Relaxed structures from a DFT study of these cases:
- a 2-atom In cluster on bare TiN(111), ending in Ti
- a single In adatom on bare TiN(111), ending in Ti
- a 3-atom In cluster on bare TiN(111), ending in Ti
- a 4-atom In cluster on bare TiN(111), ending in Ti

They can include metastable forms and reference structures, such as a clean host or a free molecule. Learned potentials proposed many of the starting structures, and made any amorphous part.

A slab (In3N36O12Ti48, net moment 5.3 μB), relaxed in r2SCAN+rVV10 with the first 48 atoms held:
99
Lattice="10.3475 0 0 -5.1737 8.9612 0 0 0 26.7" pbc="T T F"
O 1.725 0 2
O 6.898 0 2
O -0.862 1.494 2
O 4.311 1.494 2
O 1.725 2.987 2
O 6.898 2.987 2
O -0.862 4.481 2
O 4.311 4.481 2
O -3.449 5.974 2
O 1.725 5.974 2
O -0.862 7.468 2
O 4.311 7.468 2
Ti 3.449 0 2.95
Ti 8.623 0 2.95
Ti 0.862 1.494 2.95
Ti 6.036 1.494 2.95
Ti -1.725 2.987 2.95
Ti 3.449 2.987 2.95
Ti 0.862 4.481 2.95
Ti 6.036 4.481 2.95
Ti -1.725 5.974 2.95
Ti 3.449 5.974 2.95
Ti -4.312 7.468 2.95
Ti 0.862 7.468 2.95
N 0 0 4.17
N 5.174 0 4.17
N 2.587 1.494 4.17
N 7.761 1.494 4.17
N 0 2.987 4.17
N 5.174 2.987 4.17
N -2.587 4.481 4.17
N 2.587 4.481 4.17
N 0 5.974 4.17
N 5.174 5.974 4.17
N -2.587 7.468 4.17
N 2.587 7.468 4.17
Ti 1.725 0 5.389
Ti 6.898 0 5.389
Ti -0.862 1.494 5.389
Ti 4.311 1.494 5.389
Ti 1.725 2.987 5.389
Ti 6.898 2.987 5.389
Ti -0.862 4.481 5.389
Ti 4.311 4.481 5.389
Ti -3.449 5.974 5.389
Ti 1.725 5.974 5.389
Ti -0.862 7.468 5.389
Ti 4.311 7.468 5.389
N 8.626 0.005 6.625
N 0.864 1.493 6.629
N 6.037 1.494 6.629
N -1.726 2.989 6.629
N 3.452 2.983 6.625
N 0.863 4.481 6.622
N 6.036 4.479 6.629
N -1.73 5.974 6.625
N 3.449 5.974 6.622
N -4.312 7.469 6.629
N 0.863 7.467 6.622
N -1.726 8.96 6.629
Ti 0 0.002 7.868
Ti 5.172 0.004 7.865
Ti 2.589 1.494 7.869
Ti 7.763 1.494 7.868
Ti -0.002 2.983 7.864
Ti 5.173 2.985 7.869
Ti -2.588 4.482 7.869
Ti 2.591 4.474 7.851
Ti -0.007 5.974 7.851
Ti 5.178 5.974 7.865
Ti -2.588 7.466 7.869
Ti 2.59 7.474 7.851
N 1.725 0 9.094
N 6.903 0.008 9.075
N -0.854 1.508 9.095
N 4.32 1.479 9.096
N 1.729 2.979 9.075
N 6.898 2.987 9.094
N -0.871 4.481 9.075
N 4.316 4.473 9.075
N 1.725 5.974 9.06
N 6.882 5.974 9.096
N -0.871 7.468 9.075
N 4.316 7.475 9.074
Ti 8.625 0.003 10.192
Ti 0.878 1.506 10.231
Ti 6.052 1.481 10.231
Ti -1.722 3.007 10.231
Ti 3.451 2.985 10.194
Ti 0.856 4.471 10.178
Ti 6.018 4.474 10.231
Ti -1.727 5.974 10.193
Ti 3.461 5.974 10.178
Ti 0.857 7.478 10.179
Ti 6.017 7.476 10.231
Ti -1.722 8.942 10.231
In 2.601 4.458 12.522
In -0.029 5.976 12.521
In 2.606 7.502 12.519

A slab (In3N36O12Ti48, net moment 4.1 μB), relaxed in RPBE with the first 48 atoms held:
99
Lattice="10.3475 0 0 -5.1737 8.9612 0 0 0 26.7" pbc="T T F"
O 1.725 0 2
O 6.898 0 2
O -0.862 1.494 2
O 4.311 1.494 2
O 1.725 2.987 2
O 6.898 2.987 2
O -0.862 4.481 2
O 4.311 4.481 2
O -3.449 5.974 2
O 1.725 5.974 2
O -0.862 7.468 2
O 4.311 7.468 2
Ti 3.449 0 2.95
Ti 8.623 0 2.95
Ti 0.862 1.494 2.95
Ti 6.036 1.494 2.95
Ti -1.725 2.987 2.95
Ti 3.449 2.987 2.95
Ti 0.862 4.481 2.95
Ti 6.036 4.481 2.95
Ti -1.725 5.974 2.95
Ti 3.449 5.974 2.95
Ti -4.312 7.468 2.95
Ti 0.862 7.468 2.95
N 0 0 4.17
N 5.174 0 4.17
N 2.587 1.494 4.17
N 7.761 1.494 4.17
N 0 2.987 4.17
N 5.174 2.987 4.17
N -2.587 4.481 4.17
N 2.587 4.481 4.17
N 0 5.974 4.17
N 5.174 5.974 4.17
N -2.587 7.468 4.17
N 2.587 7.468 4.17
Ti 1.725 0 5.389
Ti 6.898 0 5.389
Ti -0.862 1.494 5.389
Ti 4.311 1.494 5.389
Ti 1.725 2.987 5.389
Ti 6.898 2.987 5.389
Ti -0.862 4.481 5.389
Ti 4.311 4.481 5.389
Ti -3.449 5.974 5.389
Ti 1.725 5.974 5.389
Ti -0.862 7.468 5.389
Ti 4.311 7.468 5.389
N 8.626 0.005 6.659
N 0.865 1.494 6.662
N 6.039 1.493 6.662
N -1.726 2.99 6.662
N 3.452 2.983 6.659
N 0.863 4.481 6.656
N 6.034 4.479 6.662
N -1.73 5.974 6.659
N 3.449 5.974 6.656
N -4.313 7.47 6.661
N 0.862 7.468 6.656
N -1.725 8.959 6.662
Ti 0.002 0.004 7.923
Ti 5.171 0.004 7.919
Ti 2.589 1.49 7.924
Ti 7.763 1.497 7.923
Ti -0.002 2.983 7.919
Ti 5.176 2.984 7.924
Ti 2.59 4.476 7.907
Ti 7.757 4.481 7.924
Ti -0.006 5.974 7.907
Ti 5.178 5.974 7.919
Ti -2.591 7.468 7.924
Ti 2.59 7.473 7.907
N 1.724 5.974 9.143
N 1.725 0 9.18
N 6.901 0.006 9.153
N -0.854 1.508 9.178
N 4.32 1.479 9.178
N 1.727 2.981 9.154
N 6.898 2.987 9.18
N -0.869 4.48 9.154
N 4.316 4.476 9.153
N 6.882 5.974 9.178
N -0.869 7.469 9.153
N 4.315 7.473 9.153
Ti 8.625 0.004 10.287
Ti 0.879 1.509 10.32
Ti 6.053 1.478 10.32
Ti -1.72 3.009 10.32
Ti 3.452 2.984 10.288
Ti 0.859 4.475 10.279
Ti 6.015 4.474 10.32
Ti -1.729 5.974 10.288
Ti 3.456 5.974 10.279
Ti 0.859 7.473 10.279
Ti 6.014 7.475 10.32
Ti -1.72 8.939 10.32
In 2.633 4.402 12.72
In -0.091 5.975 12.72
In 2.635 7.552 12.719

A slab (In4N36O12Ti48), relaxed in PBEsol with the first 48 atoms held:
100
Lattice="10.3475 0 0 -5.1737 8.9612 0 0 0 26.7" pbc="T T F"
O 1.725 0 2
O 6.898 0 2
O -0.862 1.494 2
O 4.311 1.494 2
O 1.725 2.987 2
O 6.898 2.987 2
O -0.862 4.481 2
O 4.311 4.481 2
O -3.449 5.974 2
O 1.725 5.974 2
O -0.862 7.468 2
O 4.311 7.468 2
Ti 3.449 0 2.95
Ti 8.623 0 2.95
Ti 0.862 1.494 2.95
Ti 6.036 1.494 2.95
Ti -1.725 2.987 2.95
Ti 3.449 2.987 2.95
Ti 0.862 4.481 2.95
Ti 6.036 4.481 2.95
Ti -1.725 5.974 2.95
Ti 3.449 5.974 2.95
Ti -4.312 7.468 2.95
Ti 0.862 7.468 2.95
N 0 0 4.17
N 5.174 0 4.17
N 2.587 1.494 4.17
N 7.761 1.494 4.17
N 0 2.987 4.17
N 5.174 2.987 4.17
N -2.587 4.481 4.17
N 2.587 4.481 4.17
N 0 5.974 4.17
N 5.174 5.974 4.17
N -2.587 7.468 4.17
N 2.587 7.468 4.17
Ti 1.725 0 5.389
Ti 6.898 0 5.389
Ti -0.862 1.494 5.389
Ti 4.311 1.494 5.389
Ti 1.725 2.987 5.389
Ti 6.898 2.987 5.389
Ti -0.862 4.481 5.389
Ti 4.311 4.481 5.389
Ti -3.449 5.974 5.389
Ti 1.725 5.974 5.389
Ti -0.862 7.468 5.389
Ti 4.311 7.468 5.389
N 3.449 0.007 6.613
N 8.624 0 6.609
N 0.863 1.501 6.611
N 6.035 1.49 6.61
N -1.721 2.987 6.613
N 3.451 2.99 6.609
N 0.86 4.485 6.613
N 6.042 4.479 6.608
N -1.725 5.976 6.612
N 3.451 5.975 6.609
N -4.309 7.471 6.609
N 0.859 7.467 6.611
Ti 0.001 0.005 7.83
Ti 2.585 1.502 7.842
Ti 7.762 1.488 7.833
Ti 5.175 2.987 7.837
Ti -2.576 4.48 7.838
Ti 2.581 4.478 7.836
Ti -0.006 5.975 7.847
Ti 5.18 5.969 7.821
Ti -2.58 7.476 7.841
Ti 2.583 7.465 7.83
Ti -0.005 8.957 7.843
Ti 0.001 2.994 7.851
N 6.908 2.976 9.046
N 4.318 4.474 9.042
N -3.433 5.974 9.035
N 4.312 7.47 9.043
N 1.718 8.949 9.049
N 1.733 0.016 9.058
N -0.859 1.511 9.058
N 4.307 1.494 9.066
N 1.726 3.006 9.079
N -0.865 4.482 9.086
N 1.72 5.975 9.059
N -0.879 7.473 9.084
Ti 8.614 0.021 10.124
Ti 0.859 1.504 10.137
Ti 6.039 1.484 10.146
Ti 6.055 4.487 10.129
Ti 3.466 5.963 10.126
Ti -4.295 7.459 10.12
Ti 0.864 7.464 10.141
Ti 3.437 0.027 10.181
Ti 3.466 2.995 10.152
Ti 8.612 2.984 10.172
Ti 0.868 4.504 10.166
Ti -1.743 5.979 10.163
In 2.596 7.443 12.439
In -5.134 8.926 12.447
In 5.399 3.003 12.451
In 5.384 5.944 12.527

A slab (In4N36O12Ti48), relaxed in PBEsol with the first 48 atoms held:
100
Lattice="10.3475 0 0 -5.1737 8.9612 0 0 0 26.7" pbc="T T F"
O 1.725 0 2
O 6.898 0 2
O -0.862 1.494 2
O 4.311 1.494 2
O 1.725 2.987 2
O 6.898 2.987 2
O -0.862 4.481 2
O 4.311 4.481 2
O -3.449 5.974 2
O 1.725 5.974 2
O -0.862 7.468 2
O 4.311 7.468 2
Ti 3.449 0 2.95
Ti 8.623 0 2.95
Ti 0.862 1.494 2.95
Ti 6.036 1.494 2.95
Ti -1.725 2.987 2.95
Ti 3.449 2.987 2.95
Ti 0.862 4.481 2.95
Ti 6.036 4.481 2.95
Ti -1.725 5.974 2.95
Ti 3.449 5.974 2.95
Ti -4.312 7.468 2.95
Ti 0.862 7.468 2.95
N 0 0 4.17
N 5.174 0 4.17
N 2.587 1.494 4.17
N 7.761 1.494 4.17
N 0 2.987 4.17
N 5.174 2.987 4.17
N -2.587 4.481 4.17
N 2.587 4.481 4.17
N 0 5.974 4.17
N 5.174 5.974 4.17
N -2.587 7.468 4.17
N 2.587 7.468 4.17
Ti 1.725 0 5.389
Ti 6.898 0 5.389
Ti -0.862 1.494 5.389
Ti 4.311 1.494 5.389
Ti 1.725 2.987 5.389
Ti 6.898 2.987 5.389
Ti -0.862 4.481 5.389
Ti 4.311 4.481 5.389
Ti -3.449 5.974 5.389
Ti 1.725 5.974 5.389
Ti -0.862 7.468 5.389
Ti 4.311 7.468 5.389
N 3.445 0.003 6.611
N 8.625 0 6.609
N 0.865 1.499 6.611
N 6.039 1.491 6.611
N -1.719 2.985 6.611
N 3.453 2.994 6.61
N 0.866 4.487 6.61
N 6.04 4.478 6.61
N -1.728 5.976 6.611
N 3.451 5.978 6.609
N -4.313 7.47 6.609
N 0.858 7.469 6.61
Ti 5.157 0.008 7.833
Ti 2.602 1.507 7.834
Ti 7.763 1.491 7.845
Ti 0.004 3.007 7.834
Ti 5.177 2.969 7.832
Ti -2.571 4.47 7.833
Ti 2.59 4.486 7.847
Ti -0.017 5.968 7.832
Ti 5.17 5.982 7.829
Ti -2.59 7.469 7.846
Ti 2.595 7.469 7.829
Ti 5.17 8.955 7.831
N 6.905 0.009 9.042
N 9.48 1.495 9.044
N 4.306 4.485 9.043
N -3.445 5.985 9.043
N 1.731 5.972 9.044
N -3.446 8.957 9.044
N 4.314 1.497 9.089
N 1.747 3.026 9.069
N 6.921 2.953 9.068
N -0.861 4.485 9.089
N -0.903 7.47 9.069
N 4.313 7.47 9.073
Ti 0.877 1.519 10.06
Ti 6.052 4.466 10.055
Ti 0.842 7.474 10.056
Ti 3.416 0.013 10.167
Ti 6.053 1.464 10.167
Ti -1.697 2.965 10.168
Ti 3.478 3.02 10.166
Ti 0.876 4.522 10.166
Ti -1.759 5.974 10.167
Ti 3.456 5.987 10.194
Ti 6.03 7.472 10.19
Ti 3.455 8.959 10.188
In 0.278 0.509 12.455
In 5.49 5.462 12.458
In 1.997 7.498 12.458
In 4.311 7.452 14.023

A slab (In4N36O12Ti48, net moment 1 μB), relaxed in PBEsol with the first 48 atoms held:
100
Lattice="10.3475 0 0 -5.1737 8.9612 0 0 0 26.7" pbc="T T F"
O 1.725 0 2
O 6.898 0 2
O -0.862 1.494 2
O 4.311 1.494 2
O 1.725 2.987 2
O 6.898 2.987 2
O -0.862 4.481 2
O 4.311 4.481 2
O -3.449 5.974 2
O 1.725 5.974 2
O -0.862 7.468 2
O 4.311 7.468 2
Ti 3.449 0 2.95
Ti 8.623 0 2.95
Ti 0.862 1.494 2.95
Ti 6.036 1.494 2.95
Ti -1.725 2.987 2.95
Ti 3.449 2.987 2.95
Ti 0.862 4.481 2.95
Ti 6.036 4.481 2.95
Ti -1.725 5.974 2.95
Ti 3.449 5.974 2.95
Ti -4.312 7.468 2.95
Ti 0.862 7.468 2.95
N 0 0 4.17
N 5.174 0 4.17
N 2.587 1.494 4.17
N 7.761 1.494 4.17
N 0 2.987 4.17
N 5.174 2.987 4.17
N -2.587 4.481 4.17
N 2.587 4.481 4.17
N 0 5.974 4.17
N 5.174 5.974 4.17
N -2.587 7.468 4.17
N 2.587 7.468 4.17
Ti 1.725 0 5.389
Ti 6.898 0 5.389
Ti -0.862 1.494 5.389
Ti 4.311 1.494 5.389
Ti 1.725 2.987 5.389
Ti 6.898 2.987 5.389
Ti -0.862 4.481 5.389
Ti 4.311 4.481 5.389
Ti -3.449 5.974 5.389
Ti 1.725 5.974 5.389
Ti -0.862 7.468 5.389
Ti 4.311 7.468 5.389
N 3.452 0.005 6.611
N 0.863 1.492 6.617
N 6.046 1.493 6.612
N -1.719 2.985 6.611
N 3.449 2.984 6.611
N 0.86 4.476 6.611
N 6.036 4.481 6.607
N -1.727 5.98 6.606
N 3.444 5.969 6.612
N 0.863 7.469 6.61
N 6.029 7.469 6.61
N 3.452 8.959 6.613
Ti 0.004 0.003 7.85
Ti 5.178 0.015 7.838
Ti 2.581 1.49 7.846
Ti 7.774 1.493 7.846
Ti 5.184 2.979 7.836
Ti -2.583 4.479 7.824
Ti 2.578 4.472 7.839
Ti -0.002 5.972 7.828
Ti 5.161 5.977 7.834
Ti -2.597 7.484 7.832
Ti 2.587 7.458 7.841
Ti 0.005 2.979 7.856
N 6.904 0.007 9.047
N 4.308 4.475 9.029
N 6.888 5.989 9.012
N -0.87 7.486 9.015
N -0.851 1.502 9.088
N 4.323 1.484 9.08
N 1.707 2.984 9.087
N 6.911 2.974 9.061
N -0.855 4.472 9.058
N 1.728 5.963 9.059
N 4.314 7.455 9.079
N -3.449 8.956 9.095
Ti 3.458 2.995 10.114
Ti 6.054 4.495 10.098
Ti -1.733 5.99 10.11
Ti 0.841 7.466 10.112
Ti 3.439 8.949 10.14
Ti 0.862 1.49 10.166
Ti 6.052 1.491 10.195
Ti -1.733 3.011 10.167
Ti 0.852 4.509 10.173
Ti 3.452 5.943 10.187
Ti 6.039 7.435 10.173
Ti -1.705 8.941 10.171
In 2.386 7.618 12.442
In 4.875 3.551 12.452
In -2.941 5.11 12.514
In -0.384 6.554 12.521

A slab (In4N36O12Ti48, net moment 0.7 μB), relaxed in PBEsol with the first 48 atoms held:
100
Lattice="10.3475 0 0 -5.1737 8.9612 0 0 0 26.7" pbc="T T F"
O 1.725 0 2
O 6.898 0 2
O -0.862 1.494 2
O 4.311 1.494 2
O 1.725 2.987 2
O 6.898 2.987 2
O -0.862 4.481 2
O 4.311 4.481 2
O -3.449 5.974 2
O 1.725 5.974 2
O -0.862 7.468 2
O 4.311 7.468 2
Ti 3.449 0 2.95
Ti 8.623 0 2.95
Ti 0.862 1.494 2.95
Ti 6.036 1.494 2.95
Ti -1.725 2.987 2.95
Ti 3.449 2.987 2.95
Ti 0.862 4.481 2.95
Ti 6.036 4.481 2.95
Ti -1.725 5.974 2.95
Ti 3.449 5.974 2.95
Ti -4.312 7.468 2.95
Ti 0.862 7.468 2.95
N 0 0 4.17
N 5.174 0 4.17
N 2.587 1.494 4.17
N 7.761 1.494 4.17
N 0 2.987 4.17
N 5.174 2.987 4.17
N -2.587 4.481 4.17
N 2.587 4.481 4.17
N 0 5.974 4.17
N 5.174 5.974 4.17
N -2.587 7.468 4.17
N 2.587 7.468 4.17
Ti 1.725 0 5.389
Ti 6.898 0 5.389
Ti -0.862 1.494 5.389
Ti 4.311 1.494 5.389
Ti 1.725 2.987 5.389
Ti 6.898 2.987 5.389
Ti -0.862 4.481 5.389
Ti 4.311 4.481 5.389
Ti -3.449 5.974 5.389
Ti 1.725 5.974 5.389
Ti -0.862 7.468 5.389
Ti 4.311 7.468 5.389
N 3.449 0.007 6.613
N 8.624 -0.001 6.608
N 0.862 1.5 6.611
N 6.035 1.489 6.61
N -1.722 2.986 6.613
N 3.45 2.989 6.61
N 0.86 4.485 6.613
N 6.041 4.478 6.608
N -1.726 5.976 6.612
N 3.45 5.973 6.609
N -4.309 7.47 6.609
N 0.858 7.466 6.611
Ti 0 0.004 7.831
Ti 2.584 1.502 7.843
Ti 7.762 1.488 7.833
Ti 5.175 2.986 7.837
Ti -2.576 4.48 7.839
Ti 2.58 4.476 7.837
Ti -0.007 5.976 7.847
Ti 5.18 5.969 7.822
Ti -2.58 7.476 7.841
Ti 2.583 7.464 7.831
Ti -0.005 8.957 7.843
Ti 0.001 2.994 7.851
N 6.908 2.975 9.047
N 4.317 4.473 9.042
N -3.434 5.973 9.037
N 4.312 7.468 9.045
N 1.718 8.948 9.05
N 1.732 0.015 9.06
N -0.861 1.509 9.059
N 4.306 1.492 9.067
N 1.725 3.006 9.081
N -0.865 4.481 9.088
N 1.719 5.973 9.06
N -0.881 7.472 9.087
Ti 8.612 0.017 10.126
Ti 0.857 1.502 10.139
Ti 6.038 1.484 10.146
Ti 6.053 4.484 10.131
Ti 3.466 5.961 10.127
Ti -4.297 7.457 10.122
Ti 0.863 7.463 10.142
Ti 3.437 0.025 10.183
Ti 3.466 2.993 10.153
Ti 8.611 2.982 10.174
Ti 0.865 4.502 10.168
Ti -1.744 5.976 10.164
In 2.596 7.439 12.441
In 5.394 3.002 12.453
In 5.381 5.941 12.53
In -5.137 8.92 12.45

A slab (In4N36O12Ti48, net moment 1.3 μB), relaxed in PBEsol with the first 48 atoms held:
100
Lattice="10.3475 0 0 -5.1737 8.9612 0 0 0 26.7" pbc="T T F"
O 1.725 0 2
O 6.898 0 2
O -0.862 1.494 2
O 4.311 1.494 2
O 1.725 2.987 2
O 6.898 2.987 2
O -0.862 4.481 2
O 4.311 4.481 2
O -3.449 5.974 2
O 1.725 5.974 2
O -0.862 7.468 2
O 4.311 7.468 2
Ti 3.449 0 2.95
Ti 8.623 0 2.95
Ti 0.862 1.494 2.95
Ti 6.036 1.494 2.95
Ti -1.725 2.987 2.95
Ti 3.449 2.987 2.95
Ti 0.862 4.481 2.95
Ti 6.036 4.481 2.95
Ti -1.725 5.974 2.95
Ti 3.449 5.974 2.95
Ti -4.312 7.468 2.95
Ti 0.862 7.468 2.95
N 0 0 4.17
N 5.174 0 4.17
N 2.587 1.494 4.17
N 7.761 1.494 4.17
N 0 2.987 4.17
N 5.174 2.987 4.17
N -2.587 4.481 4.17
N 2.587 4.481 4.17
N 0 5.974 4.17
N 5.174 5.974 4.17
N -2.587 7.468 4.17
N 2.587 7.468 4.17
Ti 1.725 0 5.389
Ti 6.898 0 5.389
Ti -0.862 1.494 5.389
Ti 4.311 1.494 5.389
Ti 1.725 2.987 5.389
Ti 6.898 2.987 5.389
Ti -0.862 4.481 5.389
Ti 4.311 4.481 5.389
Ti -3.449 5.974 5.389
Ti 1.725 5.974 5.389
Ti -0.862 7.468 5.389
Ti 4.311 7.468 5.389
N 8.626 0.006 6.609
N 0.866 1.499 6.612
N 6.04 1.489 6.611
N -1.722 2.993 6.611
N 3.452 2.982 6.61
N 0.864 4.483 6.611
N 6.03 4.48 6.611
N -1.731 5.974 6.609
N 3.447 5.974 6.611
N 0.864 7.466 6.611
N 6.03 7.469 6.612
N -1.722 8.956 6.611
Ti 0.019 0.014 7.833
Ti 2.59 1.472 7.833
Ti 7.763 1.516 7.833
Ti 0.003 2.993 7.849
Ti 5.192 2.974 7.833
Ti 2.583 4.489 7.833
Ti 7.74 4.472 7.833
Ti 0.009 5.974 7.832
Ti 5.167 5.974 7.85
Ti -2.608 7.477 7.833
Ti 2.583 7.461 7.832
Ti 0.004 8.956 7.85
N 1.716 2.99 9.045
N -0.856 4.474 9.045
N 4.314 4.49 9.045
N -0.856 7.474 9.044
N 4.314 7.459 9.045
N 1.716 8.959 9.044
N 1.725 0 9.097
N -0.839 1.534 9.07
N 4.335 1.454 9.071
N 6.899 2.987 9.097
N 1.725 5.974 9.074
N 6.852 5.974 9.071
Ti 8.635 0.021 10.047
Ti 3.461 2.966 10.049
Ti -1.749 5.974 10.049
Ti 0.887 1.524 10.173
Ti 6.061 1.464 10.173
Ti -1.711 3.024 10.173
Ti 0.867 4.49 10.198
Ti 5.998 4.474 10.172
Ti 3.438 5.974 10.199
Ti 0.868 7.458 10.198
Ti 5.998 7.474 10.173
Ti -1.711 8.925 10.172
In 2.916 3.878 12.466
In -0.68 5.975 12.466
In 2.926 8.076 12.466
In 1.733 5.98 13.847

A slab (In4N36O12Ti48, net moment 1.3 μB), relaxed in PBEsol with the first 48 atoms held:
100
Lattice="10.3475 0 0 -5.1737 8.9612 0 0 0 26.7" pbc="T T F"
O 1.725 0 2
O 6.898 0 2
O -0.862 1.494 2
O 4.311 1.494 2
O 1.725 2.987 2
O 6.898 2.987 2
O -0.862 4.481 2
O 4.311 4.481 2
O -3.449 5.974 2
O 1.725 5.974 2
O -0.862 7.468 2
O 4.311 7.468 2
Ti 3.449 0 2.95
Ti 8.623 0 2.95
Ti 0.862 1.494 2.95
Ti 6.036 1.494 2.95
Ti -1.725 2.987 2.95
Ti 3.449 2.987 2.95
Ti 0.862 4.481 2.95
Ti 6.036 4.481 2.95
Ti -1.725 5.974 2.95
Ti 3.449 5.974 2.95
Ti -4.312 7.468 2.95
Ti 0.862 7.468 2.95
N 0 0 4.17
N 5.174 0 4.17
N 2.587 1.494 4.17
N 7.761 1.494 4.17
N 0 2.987 4.17
N 5.174 2.987 4.17
N -2.587 4.481 4.17
N 2.587 4.481 4.17
N 0 5.974 4.17
N 5.174 5.974 4.17
N -2.587 7.468 4.17
N 2.587 7.468 4.17
Ti 1.725 0 5.389
Ti 6.898 0 5.389
Ti -0.862 1.494 5.389
Ti 4.311 1.494 5.389
Ti 1.725 2.987 5.389
Ti 6.898 2.987 5.389
Ti -0.862 4.481 5.389
Ti 4.311 4.481 5.389
Ti -3.449 5.974 5.389
Ti 1.725 5.974 5.389
Ti -0.862 7.468 5.389
Ti 4.311 7.468 5.389
N 3.442 -0.001 6.612
N 0.865 1.499 6.61
N 6.038 1.486 6.612
N -1.722 2.981 6.612
N 3.452 2.991 6.613
N 0.864 4.485 6.613
N 6.038 4.474 6.61
N -1.732 5.972 6.612
N 3.45 5.975 6.611
N 0.855 7.467 6.61
N 6.033 7.467 6.611
N 3.45 8.958 6.611
Ti 5.152 0.008 7.835
Ti 2.604 1.507 7.834
Ti 7.763 1.487 7.85
Ti 0.003 3.008 7.834
Ti 5.177 2.964 7.835
Ti -2.57 4.465 7.834
Ti -0.022 5.965 7.835
Ti 5.169 5.981 7.833
Ti 2.595 7.466 7.833
Ti 5.17 8.953 7.832
Ti 2.59 4.486 7.85
Ti -2.594 7.467 7.85
N 6.903 0.005 9.044
N 9.476 1.491 9.044
N 4.301 4.481 9.046
N -3.448 5.981 9.045
N 1.73 5.966 9.046
N -3.447 8.952 9.045
N 4.31 1.492 9.1
N 6.92 2.947 9.073
N 1.746 3.024 9.073
N -0.863 4.478 9.1
N -0.908 7.466 9.073
N 4.31 7.465 9.074
Ti 0.871 1.508 10.055
Ti 6.044 4.46 10.054
Ti 0.84 7.464 10.055
Ti 3.409 0.002 10.174
Ti 6.048 1.455 10.175
Ti -1.703 2.953 10.174
Ti 3.471 3.015 10.174
Ti 0.876 4.513 10.174
Ti -1.764 5.965 10.175
Ti 3.453 5.982 10.202
Ti 6.024 7.467 10.2
Ti 3.454 8.95 10.198
In 0.301 0.547 12.467
In 5.508 5.416 12.467
In 1.946 7.491 12.467
In 4.31 7.452 13.948

A slab (In4N36O12Ti48, net moment 3.2 μB), relaxed in r2SCAN+rVV10 with the first 48 atoms held:
100
Lattice="10.3475 0 0 -5.1737 8.9612 0 0 0 26.7" pbc="T T F"
O 1.725 0 2
O 6.898 0 2
O -0.862 1.494 2
O 4.311 1.494 2
O 1.725 2.987 2
O 6.898 2.987 2
O -0.862 4.481 2
O 4.311 4.481 2
O -3.449 5.974 2
O 1.725 5.974 2
O -0.862 7.468 2
O 4.311 7.468 2
Ti 3.449 0 2.95
Ti 8.623 0 2.95
Ti 0.862 1.494 2.95
Ti 6.036 1.494 2.95
Ti -1.725 2.987 2.95
Ti 3.449 2.987 2.95
Ti 0.862 4.481 2.95
Ti 6.036 4.481 2.95
Ti -1.725 5.974 2.95
Ti 3.449 5.974 2.95
Ti -4.312 7.468 2.95
Ti 0.862 7.468 2.95
N 0 0 4.17
N 5.174 0 4.17
N 2.587 1.494 4.17
N 7.761 1.494 4.17
N 0 2.987 4.17
N 5.174 2.987 4.17
N -2.587 4.481 4.17
N 2.587 4.481 4.17
N 0 5.974 4.17
N 5.174 5.974 4.17
N -2.587 7.468 4.17
N 2.587 7.468 4.17
Ti 1.725 0 5.389
Ti 6.898 0 5.389
Ti -0.862 1.494 5.389
Ti 4.311 1.494 5.389
Ti 1.725 2.987 5.389
Ti 6.898 2.987 5.389
Ti -0.862 4.481 5.389
Ti 4.311 4.481 5.389
Ti -3.449 5.974 5.389
Ti 1.725 5.974 5.389
Ti -0.862 7.468 5.389
Ti 4.311 7.468 5.389
N 3.451 0.005 6.626
N 0.863 1.492 6.635
N 6.044 1.495 6.628
N -1.72 2.985 6.627
N 3.449 2.985 6.628
N 0.861 4.477 6.626
N 6.035 4.481 6.621
N -1.726 5.979 6.619
N 3.444 5.97 6.627
N 0.863 7.469 6.623
N 6.03 7.47 6.626
N 3.451 8.96 6.63
Ti -2.582 4.48 7.849
Ti 0 0.004 7.878
Ti 5.175 0.017 7.861
Ti 2.582 1.493 7.876
Ti 7.767 1.496 7.869
Ti 0.008 2.976 7.885
Ti 5.18 2.981 7.865
Ti 2.581 4.477 7.862
Ti -0.003 5.969 7.851
Ti 5.159 5.982 7.86
Ti -2.592 7.479 7.854
Ti 2.588 7.46 7.87
N -3.456 5.988 9.033
N -0.871 7.482 9.036
N 6.902 0.01 9.068
N -0.857 1.504 9.107
N 4.318 1.488 9.103
N 1.71 2.989 9.104
N 6.905 2.973 9.088
N -0.852 4.471 9.08
N 4.305 4.48 9.054
N 1.731 5.966 9.083
N 4.314 7.458 9.105
N -3.446 8.953 9.105
Ti 6.05 4.497 10.149
Ti 0.869 1.484 10.244
Ti -1.736 3.01 10.22
Ti 3.453 2.998 10.178
Ti 0.858 4.509 10.226
Ti -1.731 5.985 10.163
Ti 3.457 5.95 10.25
Ti 6.049 7.431 10.229
Ti 0.839 7.469 10.159
Ti -1.702 8.936 10.23
Ti 3.44 8.952 10.195
Ti 6.042 1.482 10.255
In 4.796 3.707 12.531
In 2.301 7.761 12.527
In -2.974 5.17 12.581
In -0.409 6.595 12.588
